Relaxed point defects in LiPrTiO4 (P4/nmm)

Each is one defect in a periodic cell, named by the atoms that it adds and removes. Nearby atoms may have rearranged, and its site needn't be the most stable one. Unless it was free, the lattice is the bulk crystal's, which may come from another functional.

Li in place of one O atom (Li17O63Pr16Ti16, charge +3), loosely relaxed in r2SCAN:
112
Lattice="7.4502 7.4502 0 -7.4502 7.4502 0 0 0 12.2077" pbc="T T T"
Li 4.663 6.548 0.019
Li 4.662 10.217 0.019
Li -0.915 4.65 0.069
Li -0.914 12.113 0.07
O -4.631 6.523 0.731
O 2.788 6.524 0.722
O -4.631 10.245 0.726
O 2.786 10.239 0.723
O -0.874 2.678 0.78
O -0.927 6.55 0.761
O 6.578 6.635 0.781
O -0.925 10.211 0.761
Li 0.642 0.929 1.573
Ti 2.821 2.979 2.501
Ti -4.63 6.334 2.506
Ti -0.917 6.553 2.53
Ti 2.774 6.567 2.49
Ti -0.917 10.208 2.53
Ti 2.774 10.195 2.491
Ti -0.973 2.793 2.56
Ti 6.477 6.518 2.561
O 1.048 2.489 2.878
O -6.405 6.818 2.882
O -2.807 2.812 3.004
O -0.9 4.651 2.966
O 2.766 4.686 3.034
O 0.936 6.523 3.019
O 4.643 6.5 3.004
O -2.853 6.654 3.009
O 2.801 8.381 2.99
O -2.855 10.104 3.008
O 0.935 10.239 3.019
O -0.903 12.109 2.966
O 2.766 12.076 3.035
O -0.905 8.381 3.092
O 6.491 8.381 3.07
Pr -2.761 4.66 4.699
Pr 0.903 4.67 4.716
Pr 0.963 8.381 4.708
Pr 4.618 8.38 4.699
Pr -2.762 12.103 4.7
Pr 0.902 12.092 4.714
Pr 0.881 0.932 4.82
Pr -2.734 8.38 4.799
O -0.873 2.873 5.136
O -4.673 6.707 5.07
O -4.672 10.058 5.073
O -0.874 13.889 5.137
O -0.939 6.433 5.172
O 2.806 6.565 5.168
O 2.807 10.196 5.166
O -0.942 10.33 5.172
O 1.01 4.63 7.038
O 4.589 4.63 7.017
O -2.86 4.681 7.015
O 0.878 8.381 7.045
O 4.766 8.383 7.045
O 1.011 12.135 7.036
O 0.857 0.93 7.137
O -2.74 8.382 7.103
Pr -0.921 2.771 7.583
Pr 2.808 2.816 7.58
Pr -4.642 6.497 7.579
Pr -0.923 6.528 7.573
Pr 2.801 6.487 7.556
Pr 6.528 6.541 7.582
Pr -0.923 10.235 7.573
Pr 2.8 10.276 7.555
O 2.794 8.382 9.141
O -2.788 2.797 9.187
O 0.947 2.792 9.246
O -0.922 4.648 9.166
O -6.504 6.521 9.248
O -2.784 6.509 9.217
O 0.939 6.515 9.197
O 4.663 6.517 9.186
O -4.648 8.382 9.199
O -0.917 8.382 9.223
O 0.939 10.249 9.196
O -2.784 10.254 9.22
O -0.922 12.115 9.166
O -0.921 0.931 9.324
O -4.645 4.66 9.259
O 2.806 4.654 9.26
Ti -2.774 4.649 9.723
Ti 0.934 4.668 9.71
Ti -6.499 8.382 9.729
Ti -2.771 8.381 9.689
Ti 0.943 8.382 9.687
Ti 4.631 8.382 9.682
Ti -2.773 12.115 9.723
Ti 0.934 12.095 9.71
O -2.746 4.631 11.51
O 0.911 4.679 11.496
O -2.77 8.38 11.472
O 0.946 8.384 11.469
O 4.598 8.381 11.466
O -2.744 12.137 11.509
O 0.912 12.083 11.497
O -6.479 8.384 11.556
Li 6.456 8.382 11.941
Li 0.967 2.853 12.099
Li 2.812 4.696 12.12
Li -4.578 8.383 12.091
Li 2.811 12.068 12.125
Li 0.969 13.911 12.098
Li -2.764 6.521 12.19
Li 0.921 6.534 12.19
Li -0.92 8.381 12.166
Li 2.778 8.382 12.166
Li -2.763 10.244 12.187
Li 0.921 10.229 12.191

Li in place of one O atom (Li17O63Pr16Ti16, charge +2, atomic moments summing to 0.6 μB), relaxed in r2SCAN:
112
Lattice="7.4502 7.4502 0 -7.4502 7.4502 0 0 0 12.2077" pbc="T T T"
Li -2.751 6.533 0
Li 4.656 6.525 0.003
Li 2.793 8.381 0.025
Li -2.751 10.229 0.003
Li 4.656 10.238 0.006
Li -0.911 4.661 0.054
Li -0.911 12.1 0.053
O 2.804 6.496 0.747
O -4.634 6.557 0.73
O -4.641 10.206 0.73
O 2.799 10.265 0.747
O -0.895 2.723 0.756
O -0.904 6.546 0.762
O 6.551 6.588 0.755
O -0.898 10.216 0.762
Li 0.765 0.932 1.667
Ti -0.965 2.803 2.541
Ti 2.839 2.883 2.513
Ti -4.611 6.429 2.513
Ti -0.896 6.545 2.538
Ti 2.792 6.531 2.523
Ti 6.485 6.508 2.54
Ti -0.896 10.217 2.538
Ti 2.791 10.231 2.523
O 0.998 2.561 2.899
O -6.453 6.751 2.894
O -2.795 2.819 3.032
O -0.89 4.65 2.984
O 0.953 6.51 3.044
O 4.656 6.494 3.036
O -2.796 6.608 3.021
O 2.813 8.381 2.974
O 6.499 8.38 3.024
O -2.797 10.152 3.016
O 0.953 10.251 3.049
O -0.891 12.112 2.984
O 2.788 4.647 3.066
O -4.663 4.665 3.066
O -0.879 8.381 3.083
Pr 0.926 4.637 4.704
Pr -2.756 4.67 4.7
Pr -2.757 8.381 4.748
Pr 0.978 8.38 4.708
Pr 4.644 8.381 4.694
Pr -2.757 12.09 4.7
Pr 0.927 12.125 4.704
Pr 0.918 0.93 4.788
O -4.67 6.65 5.126
O -4.665 10.112 5.126
O -0.864 2.84 5.155
O -0.934 6.447 5.177
O 2.816 6.577 5.172
O 2.821 10.185 5.172
O -0.94 10.315 5.177
O -0.859 13.921 5.155
O 1.005 4.636 7.047
O -2.835 4.662 7.033
O 4.615 4.655 7.034
O 0.885 8.383 7.048
O 1.006 12.121 7.047
O 0.897 0.933 7.12
O -2.754 8.379 7.081
O 4.767 8.379 7.052
Pr 2.813 6.494 7.549
Pr 2.812 10.268 7.548
Pr -0.911 2.774 7.577
Pr -4.638 6.508 7.581
Pr -0.914 6.529 7.56
Pr 6.538 6.537 7.577
Pr -0.913 10.234 7.561
Pr -4.64 10.254 7.579
O 2.807 8.381 9.141
O -2.78 2.798 9.204
O 0.948 2.789 9.25
O 2.813 4.65 9.247
O -4.637 4.662 9.248
O -0.914 4.653 9.174
O -6.503 6.523 9.247
O -2.772 6.515 9.208
O 0.952 6.515 9.2
O 4.671 6.514 9.206
O -4.643 8.382 9.23
O -0.904 8.381 9.22
O -2.773 10.248 9.205
O 0.952 10.247 9.202
O -0.914 12.109 9.175
O -0.917 0.93 9.299
Ti -2.769 4.657 9.718
Ti 0.944 4.666 9.707
Ti -6.501 8.381 9.736
Ti -2.759 8.381 9.689
Ti 0.957 8.381 9.689
Ti 4.642 8.381 9.689
Ti -2.769 12.105 9.718
Ti 0.944 12.096 9.707
O -2.75 4.655 11.505
O 0.927 4.674 11.493
O -2.745 8.381 11.473
O 0.971 8.382 11.474
O 4.604 8.382 11.475
O -2.751 12.108 11.505
O 0.927 12.089 11.494
O -6.497 8.382 11.561
Li 6.451 8.381 12.024
Li 0.954 2.848 12.11
Li -4.574 8.381 12.091
Li 0.955 13.914 12.114
Li -4.634 4.65 12.164
Li 2.815 4.662 12.163
Li 0.948 6.526 12.203
Li -0.894 8.381 12.183
Li 0.948 10.238 12.201

Li in place of one Pr atom (Li17O64Pr15Ti16, charge -2), relaxed in r2SCAN:
112
Lattice="7.4502 7.4502 0 -7.4502 7.4502 0 0 0 12.2077" pbc="T T T"
Li -0.928 4.66 0.022
Li 2.792 4.66 0.022
Li -2.791 6.521 0.02
Li 4.654 6.522 0.019
Li -0.921 8.382 0.002
Li 2.785 8.382 0.001
Li -2.791 10.242 0.019
Li 0.932 10.235 -0.001
Li 4.654 10.243 0.019
Li -0.928 12.104 0.022
Li 2.792 12.104 0.022
O -0.924 2.791 0.715
O 2.787 2.788 0.715
O -4.661 6.525 0.715
O -0.915 6.535 0.735
O 2.778 6.538 0.735
O 6.523 6.522 0.715
O -0.913 10.228 0.736
O 2.776 10.226 0.736
Ti -0.92 2.784 2.512
Ti 2.783 2.784 2.511
Ti -4.667 6.53 2.512
Ti -0.93 6.52 2.533
Ti 2.793 6.521 2.533
Ti 6.529 6.529 2.513
Ti -0.93 10.243 2.533
Ti 2.793 10.243 2.533
O -0.917 0.931 2.985
O 0.931 2.778 2.992
O -0.923 4.658 2.967
O 2.786 4.657 2.964
O -6.519 6.535 2.991
O -2.793 6.526 2.969
O 0.931 6.516 3.046
O 4.655 6.525 2.969
O -4.672 8.382 2.986
O -0.935 8.382 3.043
O 2.798 8.382 3.043
O -2.793 10.237 2.968
O 0.932 10.248 3.047
O 4.656 10.238 2.969
O -0.924 12.106 2.966
O 2.787 12.106 2.966
Li 0.933 0.934 3.767
Pr 0.932 4.563 4.666
Pr -2.793 4.657 4.682
Pr 4.655 4.656 4.681
Pr -2.888 8.381 4.666
Pr 0.93 8.382 4.678
Pr 4.752 8.38 4.665
Pr 0.931 12.2 4.666
O -1.073 2.935 5.182
O 2.935 2.935 5.181
O -4.514 6.378 5.182
O 6.369 6.37 5.183
O -0.945 6.505 5.169
O 2.806 6.506 5.169
O -0.945 10.258 5.169
O 2.807 10.258 5.169
O 0.932 4.616 7.04
O -2.834 8.383 7.039
O 0.932 8.381 7.037
O 4.697 8.382 7.038
O 0.931 12.149 7.039
O -2.792 4.657 7.101
O 4.656 4.656 7.101
O 0.932 0.931 7.318
Pr -0.908 2.772 7.511
Pr 2.772 2.773 7.51
Pr -4.678 6.541 7.511
Pr -0.947 6.505 7.521
Pr 2.81 6.503 7.522
Pr 6.541 6.541 7.511
Pr -0.947 10.26 7.522
Pr 2.81 10.261 7.521
O -0.928 4.659 9.195
O 2.791 4.658 9.196
O -2.791 6.522 9.198
O 0.931 6.52 9.163
O 4.655 6.522 9.197
O -0.93 8.381 9.16
O 2.794 8.382 9.159
O -2.792 10.241 9.199
O 0.932 10.244 9.162
O 4.655 10.241 9.198
O -0.928 12.105 9.195
O 2.791 12.105 9.195
O 0.932 2.819 9.256
O -4.631 8.382 9.252
O 6.494 8.381 9.252
O 0.931 13.944 9.257
Ti 0.931 0.932 9.632
Ti 0.932 8.382 9.643
Ti -2.793 4.657 9.67
Ti 0.932 4.66 9.694
Ti 4.657 4.657 9.67
Ti -2.791 8.382 9.695
Ti 4.654 8.382 9.694
Ti 0.932 12.104 9.694
O 0.933 0.933 11.448
O 0.933 8.384 11.438
O -2.792 4.658 11.468
O 0.931 4.682 11.486
O 4.658 4.658 11.469
O -2.77 8.38 11.486
O 4.631 8.381 11.486
O 0.931 12.08 11.485
Li -0.918 0.932 12.174
Li 0.931 2.782 12.168
Li -6.519 6.532 12.168
Li 0.932 6.53 12.206
Li -4.67 8.382 12.172

Li in place of one Pr atom (Li17O64Pr15Ti16, charge -1, atomic moments summing to 0.8 μB), loosely relaxed in r2SCAN:
112
Lattice="7.4502 7.4502 0 -7.4502 7.4502 0 0 0 12.2077" pbc="T T T"
Li -2.795 2.794 0.02
Li 0.931 2.801 0.042
Li -0.93 4.659 0.023
Li 2.794 4.659 0.023
Li -2.792 6.52 0.021
Li 4.655 6.52 0.02
Li -4.65 8.381 0.046
Li 6.513 8.382 0.046
Li -2.792 10.244 0.02
Li -0.93 12.104 0.023
Li 2.793 12.105 0.023
Li 0.931 13.962 0.042
O -0.93 2.795 0.729
O 2.792 2.793 0.729
O -4.656 6.519 0.729
O -0.917 6.534 0.728
O 2.779 6.536 0.727
O 6.518 6.517 0.729
O -0.914 10.229 0.727
O 2.778 10.228 0.728
Ti -0.925 2.788 2.526
Ti 2.787 2.788 2.525
Ti -4.663 6.525 2.526
Ti -0.928 6.523 2.524
Ti 2.79 6.523 2.523
Ti 6.525 6.524 2.526
Ti -0.927 10.24 2.524
Ti 2.79 10.24 2.524
O -0.921 0.931 2.987
O 0.932 2.784 2.994
O -0.924 4.662 2.978
O 2.786 4.662 2.977
O -6.519 6.529 2.994
O -2.788 6.525 2.98
O 0.931 6.515 3.043
O 4.65 6.525 2.98
O -4.667 8.382 2.987
O -0.934 8.382 3.039
O 2.795 8.382 3.04
O -2.788 10.237 2.98
O 0.931 10.247 3.045
O 4.65 10.237 2.981
O -0.924 12.1 2.977
O 2.786 12.101 2.979
Li 0.931 0.932 3.709
Pr 0.929 4.581 4.669
Pr -2.792 4.658 4.676
Pr -2.869 8.381 4.666
Pr 0.928 8.38 4.677
Pr 4.733 8.381 4.664
Pr -2.792 12.106 4.677
Pr 0.929 12.183 4.669
O -1.082 2.941 5.181
O 2.943 2.942 5.18
O -4.506 6.372 5.181
O 6.363 6.368 5.182
O -0.936 6.515 5.179
O 2.798 6.516 5.179
O -0.934 10.248 5.178
O 2.797 10.247 5.179
O 0.931 0.933 7.029
O 0.934 4.636 7.054
O -2.794 4.656 7.097
O 4.654 4.657 7.099
O -2.813 8.382 7.054
O 0.932 8.383 7.059
O 4.677 8.382 7.052
O 0.933 12.127 7.053
Pr -0.959 2.828 7.495
Pr 2.824 2.826 7.496
Pr -4.628 6.488 7.495
Pr -0.932 6.514 7.527
Pr 2.795 6.516 7.529
Pr 2.798 10.249 7.53
Pr -0.935 10.25 7.527
Pr -0.957 13.936 7.496
O -0.907 0.932 9.162
O -2.788 2.792 9.2
O 0.932 2.771 9.166
O -4.658 4.661 9.199
O -0.929 4.653 9.198
O 2.792 4.653 9.2
O -6.518 6.543 9.166
O -2.798 6.522 9.199
O 0.931 6.512 9.192
O 4.663 6.522 9.199
O -4.679 8.382 9.163
O -0.939 8.382 9.19
O 2.803 8.382 9.19
O -2.799 10.242 9.201
O 0.932 10.252 9.19
O -0.929 12.111 9.197
Ti 0.932 0.932 9.738
Ti 0.931 4.646 9.678
Ti -2.793 4.657 9.684
Ti 4.657 4.657 9.684
Ti -2.805 8.382 9.678
Ti 0.932 8.382 9.663
Ti 4.668 8.382 9.677
Ti 0.931 12.117 9.677
O 0.933 8.384 11.45
O 0.933 0.933 11.517
O 0.93 4.644 11.466
O -2.792 4.659 11.474
O 4.659 4.658 11.474
O -2.808 8.381 11.466
O 4.669 8.381 11.465
O 0.93 12.117 11.465
Li 0.931 6.52 12.192
Li -0.932 8.382 12.193
Li 2.795 8.382 12.194
Li 0.932 10.245 12.193

Li in place of one Ti atom (Li17O64Pr16Ti15, charge -3), loosely relaxed in r2SCAN:
112
Lattice="7.4502 7.4502 0 -7.4502 7.4502 0 0 0 12.2077" pbc="T T T"
O -0.992 2.856 0.747
O -4.594 6.457 0.748
O -0.938 6.514 0.741
O 2.797 6.516 0.74
O 6.455 6.455 0.747
O -0.934 10.247 0.74
O 2.793 10.244 0.741
O -4.594 10.305 0.747
Ti -0.936 2.797 2.51
Ti 2.798 2.797 2.51
Ti -4.653 6.513 2.51
Ti -0.938 6.512 2.53
Ti 2.799 6.512 2.529
Ti 6.514 6.513 2.51
Ti -0.937 10.248 2.529
Ti 2.798 10.248 2.529
O 0.93 2.802 2.994
O -0.936 4.659 3.033
O 2.797 4.659 3.033
O -2.791 6.514 3.036
O 0.93 6.517 3.01
O 4.651 6.514 3.036
O -4.648 8.38 2.992
O -0.933 8.38 3.009
O 2.793 8.38 3.01
O 6.508 8.38 2.991
O -2.79 10.246 3.034
O 0.93 10.243 3.012
O 4.651 10.246 3.033
O -0.936 12.101 3.034
O 2.796 12.1 3.033
O 0.93 13.957 2.993
Pr 0.928 0.929 4.65
Pr 0.932 4.644 4.683
Pr -2.797 4.654 4.701
Pr 4.653 4.655 4.701
Pr -2.803 8.38 4.683
Pr 0.928 8.38 4.676
Pr 4.668 8.38 4.683
Pr 0.932 12.115 4.684
O -0.932 2.791 5.17
O -4.661 6.522 5.17
O -0.926 6.52 5.151
O 2.787 6.524 5.152
O -4.658 10.237 5.169
O -0.929 10.239 5.152
O 2.79 10.236 5.151
O -0.929 13.968 5.17
O 0.932 0.932 6.934
O -2.794 4.656 7.039
O 0.93 4.703 7.011
O 4.656 4.656 7.039
O -2.747 8.379 7.011
O 0.932 8.381 7.011
O 4.605 8.38 7.011
O 0.93 12.055 7.011
Pr -0.933 6.518 7.55
Pr 2.793 10.245 7.55
Pr -0.888 2.747 7.608
Pr 2.749 2.751 7.607
Pr 2.794 6.515 7.551
Pr -4.701 6.558 7.608
Pr 6.562 6.563 7.607
Pr -0.932 10.241 7.55
O 0.93 2.868 9.154
O -0.943 4.67 9.189
O 2.804 4.67 9.191
O -2.779 6.507 9.193
O 0.93 6.524 9.174
O 4.641 6.508 9.192
O -4.581 8.38 9.153
O -0.925 8.379 9.175
O 2.786 8.38 9.174
O 6.441 8.38 9.154
O 0.931 10.235 9.175
O -2.779 10.253 9.191
O 4.639 10.254 9.192
O -0.942 12.091 9.189
O 2.804 12.089 9.191
O 0.93 13.891 9.153
Ti 0.93 4.602 9.688
Ti -2.795 4.655 9.676
Ti 4.656 4.655 9.675
Ti -2.848 8.38 9.688
Ti 0.93 8.38 9.674
Ti 4.708 8.38 9.688
Ti 0.931 12.157 9.687
Li -6.516 8.383 9.867
O 0.928 4.649 11.496
O -2.794 4.657 11.469
O 4.657 4.657 11.469
O -2.801 8.381 11.495
O 0.932 8.381 11.481
O 4.66 8.38 11.496
O 0.929 12.11 11.495
O 0.932 0.931 11.734
Li -0.835 0.931 12.143
Li 0.922 2.696 12.145
Li -6.519 6.615 12.14
Li -4.755 8.387 12.145
Li 2.782 4.649 12.185
Li -0.923 4.653 12.186
Li -2.802 6.53 12.183
Li 0.93 6.508 12.184
Li 4.661 6.529 12.184
Li -0.942 8.38 12.184
Li 2.804 8.38 12.184
Li -2.799 10.233 12.184
Li 4.66 10.233 12.185
Li 0.93 10.253 12.182
Li -0.921 12.111 12.186
Li 2.781 12.11 12.186

Li in place of one Ti atom (Li17O64Pr16Ti15, charge -2, atomic moments summing to 0.8 μB), loosely relaxed in r2SCAN:
112
Lattice="7.4502 7.4502 0 -7.4502 7.4502 0 0 0 12.2077" pbc="T T T"
O -0.941 2.805 0.726
O 2.796 2.797 0.724
O -4.651 6.513 0.725
O -0.933 6.519 0.747
O 2.793 6.519 0.747
O 6.508 6.508 0.726
O -0.93 10.24 0.747
O 2.789 10.24 0.747
Ti -0.932 2.792 2.51
Ti 2.79 2.79 2.509
Ti -4.66 6.52 2.509
Ti -0.936 6.515 2.534
Ti 2.796 6.515 2.534
Ti 6.518 6.518 2.511
Ti -0.935 10.245 2.534
Ti 2.795 10.245 2.534
O -2.792 2.794 3.017
O 0.93 2.794 3.004
O -4.657 4.659 3.015
O -0.934 4.652 3.015
O 2.793 4.65 3.015
O -2.799 6.517 3.016
O 0.93 6.515 3.02
O 4.659 6.515 3.019
O -4.658 8.38 3.001
O -0.935 8.38 3.022
O 2.795 8.38 3.018
O 6.516 8.38 2.999
O -2.8 10.243 3.014
O 0.93 10.245 3.022
O -0.934 12.108 3.014
O 0.93 13.966 3.003
Pr 0.926 4.64 4.686
Pr -2.792 4.655 4.697
Pr -6.518 8.38 4.675
Pr -2.814 8.381 4.686
Pr 0.934 8.379 4.676
Pr 4.668 8.38 4.686
Pr -2.791 12.104 4.697
Pr 0.926 12.121 4.686
O -0.927 2.783 5.175
O 2.788 2.788 5.175
O -4.662 6.522 5.175
O -0.94 6.511 5.151
O 2.799 6.508 5.152
O 6.524 6.526 5.174
O -0.94 10.249 5.151
O 2.8 10.251 5.151
O 0.927 0.931 6.984
O -2.798 4.655 7.04
O 0.934 4.672 7.025
O 4.651 4.656 7.041
O -2.773 8.38 7.025
O 0.928 8.382 7.004
O 4.644 8.38 7.025
O 0.934 12.088 7.025
Pr -0.936 6.512 7.547
Pr 2.799 6.517 7.549
Pr -0.936 10.248 7.548
Pr 2.798 10.243 7.548
Pr -0.895 2.761 7.612
Pr 2.757 2.756 7.61
Pr -4.693 6.554 7.61
Pr -0.895 14 7.611
O 0.932 2.859 9.21
O -0.943 4.671 9.196
O 2.806 4.671 9.198
O -2.779 6.506 9.196
O 0.931 6.525 9.16
O 4.643 6.507 9.199
O -4.59 8.381 9.205
O -0.924 8.38 9.163
O 2.787 8.38 9.163
O 6.455 8.381 9.211
O 0.931 10.236 9.161
O -2.779 10.255 9.198
O 4.641 10.254 9.199
O -0.942 12.091 9.194
O 2.805 12.089 9.196
O 0.932 13.902 9.21
Li -6.514 8.38 9.569
Ti 0.93 4.619 9.689
Ti -2.795 4.656 9.69
Ti 4.657 4.656 9.69
Ti -2.83 8.38 9.687
Ti 0.932 8.38 9.664
Ti 4.694 8.381 9.69
Ti 0.93 12.142 9.689
O -2.795 4.659 11.488
O 0.929 4.676 11.498
O -2.776 8.379 11.496
O 0.932 8.381 11.47
O 4.636 8.38 11.499
O -2.792 12.106 11.488
O 0.929 12.083 11.498
O 0.929 0.93 11.691
Li 0.927 2.819 12.105
Li -4.631 8.38 12.101
Li 6.492 8.38 12.117
Li 0.927 13.941 12.106
Li -0.927 4.661 12.202
Li 2.787 4.658 12.201
Li -2.792 6.525 12.201
Li 0.93 6.522 12.194
Li 4.652 6.523 12.2
Li -0.929 8.38 12.19
Li 2.79 8.38 12.194
Li -2.792 10.236 12.201
Li 0.93 10.238 12.193
Li 4.651 10.239 12.2
Li -0.926 12.1 12.204
Li 2.786 12.101 12.202

Pr in place of one O atom (Li16O63Pr17Ti16, charge +3), loosely relaxed in r2SCAN:
112
Lattice="7.4502 7.4502 0 -7.4502 7.4502 0 0 0 12.2077" pbc="T T T"
Li 2.775 4.668 0.01
Li 0.949 6.543 0
Li 4.642 6.536 0.046
Li 2.784 8.381 0.042
Li 0.95 10.221 0.001
Li 4.641 10.226 0.046
Li 2.776 12.094 0.011
Li -0.894 4.684 0.08
Li -2.761 6.565 0.054
Li -2.76 10.198 0.056
Li -0.893 12.079 0.081
O -0.818 2.675 0.809
O 2.793 6.499 0.769
O -0.899 6.558 0.763
O 6.633 6.64 0.808
O -4.76 6.681 0.791
O -4.764 10.085 0.791
O -0.895 10.203 0.764
O 2.79 10.262 0.77
Pr 0.919 0.932 1.42
Ti 2.773 6.537 2.546
Ti -0.892 6.563 2.537
Ti -0.891 10.199 2.537
Ti 2.772 10.225 2.546
Ti -1.006 2.864 2.629
Ti 2.873 2.887 2.6
Ti -4.577 6.426 2.6
Ti 6.445 6.449 2.629
O -0.926 4.683 3.001
O -2.785 6.596 3.016
O 2.807 8.381 3.009
O -2.785 10.165 3.014
O -0.925 12.08 3
O -0.908 0.931 3.067
O 0.958 2.701 3.055
O 2.795 4.677 3.108
O 0.94 6.515 3.055
O 4.645 6.508 3.054
O -6.492 6.613 3.055
O -0.895 8.381 3.092
O 0.94 10.247 3.057
O 4.644 10.254 3.054
O 2.794 12.085 3.107
Pr -2.771 4.678 4.724
Pr 0.918 4.661 4.719
Pr -2.769 8.38 4.747
Pr 0.967 8.381 4.721
Pr 4.635 8.38 4.72
Pr -2.77 12.086 4.723
Pr 0.918 12.099 4.719
Pr -6.494 8.383 4.846
O -0.914 2.843 5.166
O -0.944 6.456 5.186
O -4.635 6.606 5.156
O 2.803 6.571 5.189
O -4.632 10.156 5.156
O 2.804 10.191 5.189
O -0.947 10.307 5.185
O -0.912 13.92 5.166
O -2.824 4.652 7.046
O 4.627 4.66 7.046
O 0.889 8.381 7.042
O 0.981 4.633 7.075
O -2.765 8.382 7.107
O 4.718 8.382 7.079
O 0.98 12.131 7.075
O 0.927 0.93 7.234
Pr 2.809 6.503 7.546
Pr 2.808 10.26 7.545
Pr -0.964 2.826 7.58
Pr -4.608 6.476 7.588
Pr -0.92 6.532 7.55
Pr 6.485 6.486 7.58
Pr -0.919 10.231 7.55
Pr -4.609 10.287 7.588
O 2.787 8.382 9.127
O -2.791 2.807 9.225
O -4.635 4.654 9.244
O -0.931 4.669 9.191
O 2.815 4.659 9.244
O -2.775 6.509 9.215
O 0.948 6.541 9.165
O 4.66 6.505 9.225
O -4.619 8.382 9.247
O -0.893 8.382 9.197
O 0.948 10.222 9.164
O -2.775 10.255 9.215
O -0.931 12.094 9.192
O 0.936 2.827 9.271
O 6.491 8.381 9.267
O 0.935 13.936 9.274
Ti -6.514 8.382 9.463
Ti 0.938 4.725 9.662
Ti -2.72 8.381 9.659
Ti 0.953 8.382 9.691
Ti 4.597 8.381 9.663
Ti 0.938 12.038 9.663
Ti -2.779 4.66 9.755
Ti -2.779 12.103 9.755
O 0.931 0.934 11.324
O -2.708 8.381 11.449
O -2.77 4.668 11.549
O 0.924 4.729 11.454
O 0.97 8.384 11.473
O 4.572 8.381 11.455
O 0.926 12.033 11.455
O -2.77 12.096 11.55
Li 0.917 2.887 11.635
Li 0.917 13.877 11.633
Li -4.54 8.383 11.698
Li 6.409 8.382 11.683
Li -0.885 8.381 12.174

Pr in place of one O atom (Li16O63Pr17Ti16, charge +5), loosely relaxed in r2SCAN:
112
Lattice="7.4502 7.4502 0 -7.4502 7.4502 0 0 0 12.2077" pbc="T T T"
Li 4.668 6.567 0.046
Li 4.668 10.197 0.048
Li -0.889 4.676 0.091
Li -2.773 6.56 0.086
Li -2.772 10.202 0.086
Li -0.89 12.086 0.092
O 2.786 6.549 0.734
O 2.783 10.216 0.736
O -0.811 2.684 0.827
O -0.916 6.556 0.779
O -0.915 10.205 0.779
O -0.813 14.083 0.826
O -4.73 6.757 0.918
O -4.733 10.003 0.918
Pr 0.86 0.93 1.346
Ti -0.896 6.565 2.543
Ti 2.76 6.59 2.496
Ti -0.897 10.196 2.542
Ti 2.759 10.173 2.497
Ti -1.027 2.851 2.637
Ti 6.423 6.461 2.636
Ti 2.856 2.987 2.696
Ti -4.593 6.325 2.697
O -0.898 4.667 3.017
O 2.796 4.715 3.036
O 0.947 6.523 3.033
O 4.635 6.511 3.024
O 2.813 8.381 3.037
O 0.945 10.239 3.034
O 4.635 10.252 3.023
O 2.794 12.047 3.039
O -0.9 12.095 3.015
O -0.922 0.931 3.075
O 1.024 2.579 3.085
O -2.801 6.623 3.053
O -6.428 6.728 3.083
O -0.885 8.38 3.101
O -2.803 10.134 3.051
Pr -2.746 4.644 4.731
Pr 0.908 4.707 4.74
Pr 0.971 8.38 4.731
Pr 4.611 8.382 4.741
Pr -2.747 12.116 4.731
Pr 0.907 12.056 4.74
Pr -2.68 8.382 4.809
Pr 0.831 0.929 4.93
O -4.627 6.705 5.019
O -4.627 10.061 5.021
O -0.931 2.833 5.171
O -0.907 6.444 5.194
O 2.808 6.531 5.184
O 2.807 10.231 5.184
O -0.907 10.32 5.193
O -0.932 13.929 5.171
O 4.619 4.627 7.03
O -2.831 4.687 7.03
O 0.902 8.382 7.043
O 0.993 4.606 7.069
O -2.712 8.381 7.106
O 4.714 8.381 7.096
O 0.993 12.157 7.068
O 0.854 0.931 7.267
Pr -0.975 2.837 7.617
Pr 2.851 2.866 7.578
Pr -4.6 6.447 7.578
Pr -0.92 6.536 7.575
Pr 2.808 6.508 7.556
Pr 6.476 6.477 7.617
Pr -0.922 10.227 7.575
Pr 2.809 10.256 7.555
O -4.611 8.381 9.128
O 2.771 8.383 9.142
O -2.797 2.814 9.221
O -4.636 4.648 9.241
O -0.933 4.674 9.209
O 2.815 4.666 9.241
O -2.793 6.506 9.222
O 0.943 6.544 9.162
O 4.654 6.499 9.222
O -0.907 8.382 9.21
O 0.944 10.221 9.16
O -2.794 10.257 9.223
O -0.933 12.091 9.209
O 0.946 2.833 9.3
O 6.497 8.382 9.332
O 0.946 13.93 9.302
Ti -6.48 8.382 9.413
Ti 0.942 4.739 9.675
Ti -2.732 8.381 9.666
Ti 0.937 8.383 9.698
Ti 4.579 8.382 9.65
Ti 0.942 12.025 9.676
Ti -2.783 4.663 9.78
Ti -2.783 12.101 9.78
O -6.464 8.384 11.292
O 4.592 8.382 11.439
Li 6.453 8.383 11.41
Li 0.907 2.869 11.494
O 0.936 4.726 11.466
O -2.728 8.38 11.451
O 0.943 8.385 11.475
O 0.936 12.036 11.466
Li 0.905 13.895 11.491
O -2.782 4.665 11.57
O -2.782 12.099 11.57
Li -4.503 8.381 11.84
Li 2.775 4.71 12.206
Li 0.925 6.553 12.202
Li -0.906 8.381 12.17
Li 2.781 8.383 12.152
Li 0.925 10.212 12.203
Li 2.775 12.055 12.206
